Relaxed structures: P-4m2 InGaSb2(001) [zincblende (100)] on Fm-3m MgSe(100)

4 cells of InGaSb2(001) on 5 of MgSe(100), with [010] along [01-3]; the film is strained by −3.0% and −3.0% in the plane and +3.1% along its normal. The learned potential PET-MAD placed the film on the substrate, for up to three pairs of terminations. DFT then relaxed up to 6 Å on each side of the interface, with the rest of the substrate held and the rest of the film rigid, and the same atoms of each slab alone.

The interface (16 Ga, 16 In, 35 Mg, 32 Sb and 35 Se atoms), relaxed in r2SCAN+rVV10:
134
Lattice="3.8544 7.7089 0 -7.7089 3.8544 0 0 0 57.6" pbc="T T F"
Se -1.921 1.92 7.2
Se -5.775 5.774 7.2
Se -1.921 5.774 7.2
Se 1.933 5.774 7.2
Se -1.921 9.629 7.2
Mg -3.849 3.851 7.414
Mg 0.005 3.851 7.414
Mg -3.849 7.705 7.414
Mg 0.005 7.705 7.414
Mg -3.849 11.56 7.414
Mg -1.926 1.928 9.937
Mg -5.781 5.783 9.937
Mg -1.926 5.783 9.937
Mg 1.928 5.783 9.937
Mg -1.926 9.637 9.937
Se -3.856 3.852 10.044
Se -0.002 3.852 10.044
Se -3.856 7.706 10.044
Se -0.002 7.706 10.044
Se 3.853 7.706 10.044
Mg 0 0 12.732
Se -1.927 1.927 12.732
Mg -3.854 3.854 12.732
Mg 0 3.854 12.732
Se -5.782 5.782 12.732
Se -1.927 5.782 12.732
Se 1.927 5.782 12.732
Mg -3.854 7.709 12.732
Mg 0 7.709 12.732
Se -1.927 9.636 12.732
Se 0 0 15.457
Mg -1.927 1.927 15.457
Se -3.854 3.854 15.457
Se 0 3.854 15.457
Mg -5.782 5.782 15.457
Mg -1.927 5.782 15.457
Mg 1.927 5.782 15.457
Se -3.854 7.709 15.457
Se 0 7.709 15.457
Mg -1.927 9.636 15.457
Mg 0 0 18.183
Se -1.927 1.927 18.183
Mg -3.854 3.854 18.183
Mg 0 3.854 18.183
Se -5.782 5.782 18.183
Se -1.927 5.782 18.183
Se 1.927 5.782 18.183
Mg -3.854 7.709 18.183
Mg 0 7.709 18.183
Se -1.927 9.636 18.183
Se -0.028 3.889 20.839
Se -3.831 11.528 20.839
Mg -1.95 1.896 20.916
Se -3.856 3.854 20.899
Mg -5.763 5.812 20.915
Mg -1.941 5.797 20.921
Mg -1.918 9.62 20.92
Mg 1.925 5.782 20.983
Se -3.806 7.717 20.99
Se -0.053 7.702 20.99
Mg -0.035 0.049 23.441
Mg 0.03 3.805 23.441
Se -1.904 1.918 23.534
Se -5.81 5.79 23.533
Mg -3.857 3.853 23.572
Se 1.924 5.782 23.655
Se -1.943 5.701 23.91
Mg -3.935 7.712 23.854
Mg 0.074 7.706 23.856
Se -1.919 9.716 23.913
Ga -1.216 5.089 26.478
Ga -2.662 10.33 26.477
Sb 0.2 7.251 26.935
Sb -4.077 8.166 26.934
Sb -2.116 2.691 27
Sb -5.623 5.021 27
In 1.916 5.781 28.699
In -0.015 1.928 28.76
In -1.939 7.71 28.762
In -3.869 3.857 28.884
Sb 0.94 3.875 30.516
Sb 2.894 7.687 30.517
Sb -2.872 5.804 30.57
Sb -1.002 9.614 30.57
Ga -0.972 4.82 32.072
Ga -4.826 6.747 32.072
Ga 0.955 8.674 32.072
Ga -2.899 10.601 32.072
Sb -1.944 2.896 33.601
Sb -5.799 4.823 33.601
Sb -0.017 6.75 33.601
Sb -3.871 8.678 33.601
In -0.018 1.93 35.366
In -3.872 3.857 35.366
In 1.909 5.785 35.366
In -1.945 7.712 35.366
Sb 0.952 3.854 37.128
Sb -2.902 5.781 37.128
Sb 2.88 7.708 37.128
Sb -0.975 9.636 37.128
Ga -0.972 4.82 38.659
Ga -4.826 6.747 38.659
Ga 0.955 8.674 38.659
Ga -2.899 10.601 38.659
Sb -1.944 2.896 40.189
Sb -5.799 4.823 40.189
Sb -0.017 6.75 40.189
Sb -3.871 8.678 40.189
In -0.018 1.93 41.953
In -3.872 3.857 41.953
In 1.909 5.785 41.953
In -1.945 7.712 41.953
Sb 0.952 3.854 43.716
Sb -2.902 5.781 43.716
Sb 2.88 7.708 43.716
Sb -0.975 9.636 43.716
Ga -0.972 4.82 45.247
Ga -4.826 6.747 45.247
Ga 0.955 8.674 45.247
Ga -2.899 10.601 45.247
Sb -1.946 2.889 46.758
Sb -5.79 4.831 46.758
Sb -0.009 6.758 46.758
Sb -3.873 8.67 46.758
In -0.015 1.928 48.549
In -1.943 7.709 48.549
In -3.868 3.856 48.551
In 1.913 5.783 48.551
Sb 0.65 4.005 50.375
Sb -2.597 5.631 50.377
Ga -4.827 6.747 50.404
Sb 3.185 7.558 50.377
Ga 0.955 8.675 50.404
Sb -1.277 9.786 50.375

The strained slab of P-4m2 InGaSb2(001) [zincblende (100)] alone (16 Ga, 16 In and 32 Sb atoms), relaxed in r2SCAN+rVV10:
64
Lattice="3.8544 7.7089 0 -7.7089 3.8544 0 0 0 38.4" pbc="T T F"
Sb -2.114 2.551 7.464
Ga -0.978 4.824 7.475
Sb -5.623 5.168 7.464
Sb 0.159 7.096 7.464
Sb -4.042 8.332 7.464
Ga -2.905 10.605 7.475
In -0.015 1.931 9.31
In -3.869 3.859 9.311
In 1.912 5.786 9.311
In -1.942 7.713 9.31
Sb 0.942 3.861 11.086
Sb -2.895 5.78 11.086
Sb 2.887 7.707 11.086
Sb -0.985 9.642 11.086
Ga -0.977 4.817 12.614
Ga -4.832 6.744 12.614
Ga 0.95 8.671 12.614
Ga -2.905 10.598 12.614
Sb -1.95 2.893 14.144
Sb -5.804 4.82 14.144
Sb -0.023 6.747 14.144
Sb -3.877 8.675 14.144
In -0.023 1.927 15.908
In -3.878 3.854 15.908
In 1.904 5.782 15.908
In -1.95 7.709 15.908
Sb 0.947 3.851 17.671
Sb -2.908 5.778 17.671
Sb 2.874 7.705 17.671
Sb -0.98 9.633 17.671
Ga -0.977 4.817 19.202
Ga -4.832 6.744 19.202
Ga 0.95 8.671 19.202
Ga -2.905 10.598 19.202
Sb -1.95 2.893 20.731
Sb -5.804 4.82 20.731
Sb -0.023 6.747 20.731
Sb -3.877 8.675 20.731
In -0.023 1.927 22.495
In -3.878 3.854 22.495
In 1.904 5.782 22.495
In -1.95 7.709 22.495
Sb 0.947 3.851 24.258
Sb -2.908 5.778 24.258
Sb 2.874 7.705 24.258
Sb -0.98 9.633 24.258
Ga -0.977 4.817 25.789
Ga -4.832 6.744 25.789
Ga 0.95 8.671 25.789
Ga -2.905 10.598 25.789
Sb -1.951 2.885 27.3
Sb -5.796 4.828 27.3
Sb -0.014 6.755 27.3
Sb -3.878 8.667 27.3
In -0.021 1.925 29.091
In -3.874 3.853 29.093
In 1.908 5.78 29.093
In -1.948 7.706 29.091
Sb 0.645 4.002 30.917
Sb -2.602 5.628 30.919
Ga -4.833 6.744 30.946
Sb 3.179 7.555 30.919
Ga 0.949 8.672 30.946
Sb -1.282 9.783 30.917

The interface (16 Ga, 16 In, 35 Mg, 32 Sb and 35 Se atoms), relaxed in r2SCAN+rVV10:
134
Lattice="3.8544 7.7089 0 -7.7089 3.8544 0 0 0 57.6" pbc="T T F"
Se -1.921 1.92 6.776
Se -5.775 5.774 6.776
Se -1.921 5.774 6.776
Se 1.933 5.774 6.776
Se -1.921 9.629 6.776
Mg -3.849 3.851 6.989
Mg 0.005 3.851 6.989
Mg -3.849 7.705 6.989
Mg 0.005 7.705 6.989
Mg -3.849 11.56 6.989
Mg -1.926 1.928 9.513
Mg -5.781 5.783 9.513
Mg -1.926 5.783 9.513
Mg 1.928 5.783 9.513
Mg -1.926 9.637 9.513
Se -3.856 3.852 9.619
Se -0.002 3.852 9.619
Se -3.856 7.706 9.619
Se -0.002 7.706 9.619
Se 3.853 7.706 9.619
Mg 0 0 12.307
Se -1.927 1.927 12.307
Mg -3.854 3.854 12.307
Mg 0 3.854 12.307
Se -5.782 5.782 12.307
Se -1.927 5.782 12.307
Se 1.927 5.782 12.307
Mg -3.854 7.709 12.307
Mg 0 7.709 12.307
Se -1.927 9.636 12.307
Se 0 0 15.033
Mg -1.927 1.927 15.033
Se -3.854 3.854 15.033
Se 0 3.854 15.033
Mg -5.782 5.782 15.033
Mg -1.927 5.782 15.033
Mg 1.927 5.782 15.033
Se -3.854 7.709 15.033
Se 0 7.709 15.033
Mg -1.927 9.636 15.033
Mg 0 0 17.758
Se -1.927 1.927 17.758
Mg -3.854 3.854 17.758
Mg 0 3.854 17.758
Se -5.782 5.782 17.758
Se -1.927 5.782 17.758
Se 1.927 5.782 17.758
Mg -3.854 7.709 17.758
Mg 0 7.709 17.758
Se -1.927 9.636 17.758
Se -0.021 0.024 20.418
Se -3.833 7.682 20.418
Mg -1.939 1.95 20.498
Mg -1.916 5.755 20.497
Mg 1.904 5.752 20.505
Se -0.001 7.707 20.457
Mg -1.905 9.664 20.505
Se -0.032 3.843 20.564
Se -3.823 3.862 20.564
Mg -5.781 5.78 20.552
Mg -3.899 7.757 22.995
Mg -3.811 11.512 22.995
Mg -0.001 7.707 23.086
Se 1.953 5.787 23.164
Se -1.955 9.627 23.166
Se -5.78 5.78 23.264
Se -1.95 1.865 23.399
Mg 0.071 3.844 23.438
Mg -3.926 3.857 23.439
Se -1.904 5.836 23.398
In -2.579 6.536 26.145
In -1.274 1.146 26.152
Sb 0.23 3.436 26.628
Sb -4.082 4.246 26.624
Sb 1.669 6.326 26.791
Sb -1.664 9.062 26.787
Ga -5.779 5.767 28.181
Ga -1.928 3.839 28.257
Ga -3.851 9.62 28.311
Ga 0 7.692 28.416
Sb -6.764 3.885 29.813
Sb -4.799 7.649 29.814
Sb -2.844 1.934 29.872
Sb -1.01 5.741 29.873
In -0.964 0.947 31.6
In -4.819 2.874 31.6
In 0.963 4.801 31.6
In -2.892 6.728 31.6
Sb 0.006 2.87 33.362
Sb -3.849 4.798 33.362
Sb 1.933 6.725 33.362
Sb -1.922 8.652 33.362
Ga -1.918 3.836 34.894
Ga -5.773 5.763 34.894
Ga 0.009 7.69 34.894
Ga -3.846 9.618 34.894
Sb -2.891 1.912 36.423
Sb -6.745 3.839 36.423
Sb -0.964 5.767 36.423
Sb -4.818 7.694 36.423
In -0.964 0.947 38.187
In -4.819 2.874 38.187
In 0.963 4.801 38.187
In -2.892 6.728 38.187
Sb 0.006 2.87 39.95
Sb -3.849 4.798 39.95
Sb 1.933 6.725 39.95
Sb -1.922 8.652 39.95
Ga -1.918 3.836 41.481
Ga -5.773 5.763 41.481
Ga 0.009 7.69 41.481
Ga -3.846 9.618 41.481
Sb -2.891 1.912 43.01
Sb -6.745 3.839 43.01
Sb -0.964 5.767 43.01
Sb -4.818 7.694 43.01
In -0.964 0.947 44.774
In -4.819 2.874 44.774
In 0.963 4.801 44.774
In -2.892 6.728 44.774
Sb 0.033 2.915 46.535
Sb -3.872 4.746 46.538
Sb 1.91 6.674 46.538
Sb -1.894 8.697 46.535
Ga -1.896 3.846 48.094
Ga -5.775 5.789 48.098
Ga 0.007 7.717 48.098
Ga -3.823 9.628 48.094
Sb -2.321 1.629 49.664
Sb -7.304 4.114 49.656
Sb -1.523 6.041 49.656
Sb -4.248 7.41 49.664
In -4.196 4.144 50.834
In 1.585 6.072 50.834

The strained slab of P-4m2 InGaSb2(001) [zincblende (100)] alone (16 Ga, 16 In and 32 Sb atoms), relaxed in r2SCAN+rVV10:
64
Lattice="3.8544 7.7089 0 -7.7089 3.8544 0 0 0 38.4" pbc="T T F"
In -0.967 0.933 7.036
In -2.894 6.715 7.037
Sb 0.244 3.354 7.238
Sb -4.105 4.293 7.238
Sb 1.677 6.22 7.237
Sb -1.683 9.136 7.239
Ga -1.93 3.823 8.857
Ga -5.785 5.75 8.857
Ga -0.002 7.677 8.857
Ga -3.858 9.605 8.857
Sb -2.872 1.884 10.426
Sb -6.774 3.835 10.426
Sb -0.992 5.762 10.426
Sb -4.799 7.666 10.426
In -0.971 0.929 12.183
In -4.825 2.856 12.183
In 0.957 4.783 12.183
In -2.898 6.71 12.183
Sb 0 2.853 13.946
Sb -3.855 4.78 13.946
Sb 1.927 6.707 13.946
Sb -1.928 8.634 13.946
Ga -1.925 3.818 15.477
Ga -5.779 5.746 15.477
Ga 0.003 7.673 15.477
Ga -3.852 9.6 15.477
Sb -2.897 1.895 17.006
Sb -6.751 3.822 17.006
Sb -0.97 5.749 17.006
Sb -4.824 7.676 17.006
In -0.971 0.929 18.77
In -4.825 2.856 18.77
In 0.957 4.783 18.77
In -2.898 6.71 18.77
Sb 0 2.853 20.533
Sb -3.855 4.78 20.533
Sb 1.927 6.707 20.533
Sb -1.928 8.634 20.533
Ga -1.925 3.818 22.064
Ga -5.779 5.746 22.064
Ga 0.003 7.673 22.064
Ga -3.852 9.6 22.064
Sb -2.897 1.895 23.593
Sb -6.751 3.822 23.593
Sb -0.97 5.749 23.593
Sb -4.824 7.676 23.593
In -0.971 0.929 25.358
In -4.825 2.856 25.358
In 0.957 4.783 25.358
In -2.898 6.71 25.358
Sb 0.027 2.898 27.118
Sb -3.878 4.729 27.121
Sb 1.903 6.656 27.121
Sb -1.9 8.679 27.118
Ga -1.902 3.828 28.677
Ga -5.781 5.772 28.681
Ga 0.001 7.699 28.681
Ga -3.829 9.61 28.677
Sb -2.327 1.611 30.247
Sb -7.311 4.096 30.239
Sb -1.529 6.024 30.239
Sb -4.254 7.393 30.247
In -4.202 4.127 31.417
In 1.579 6.054 31.417
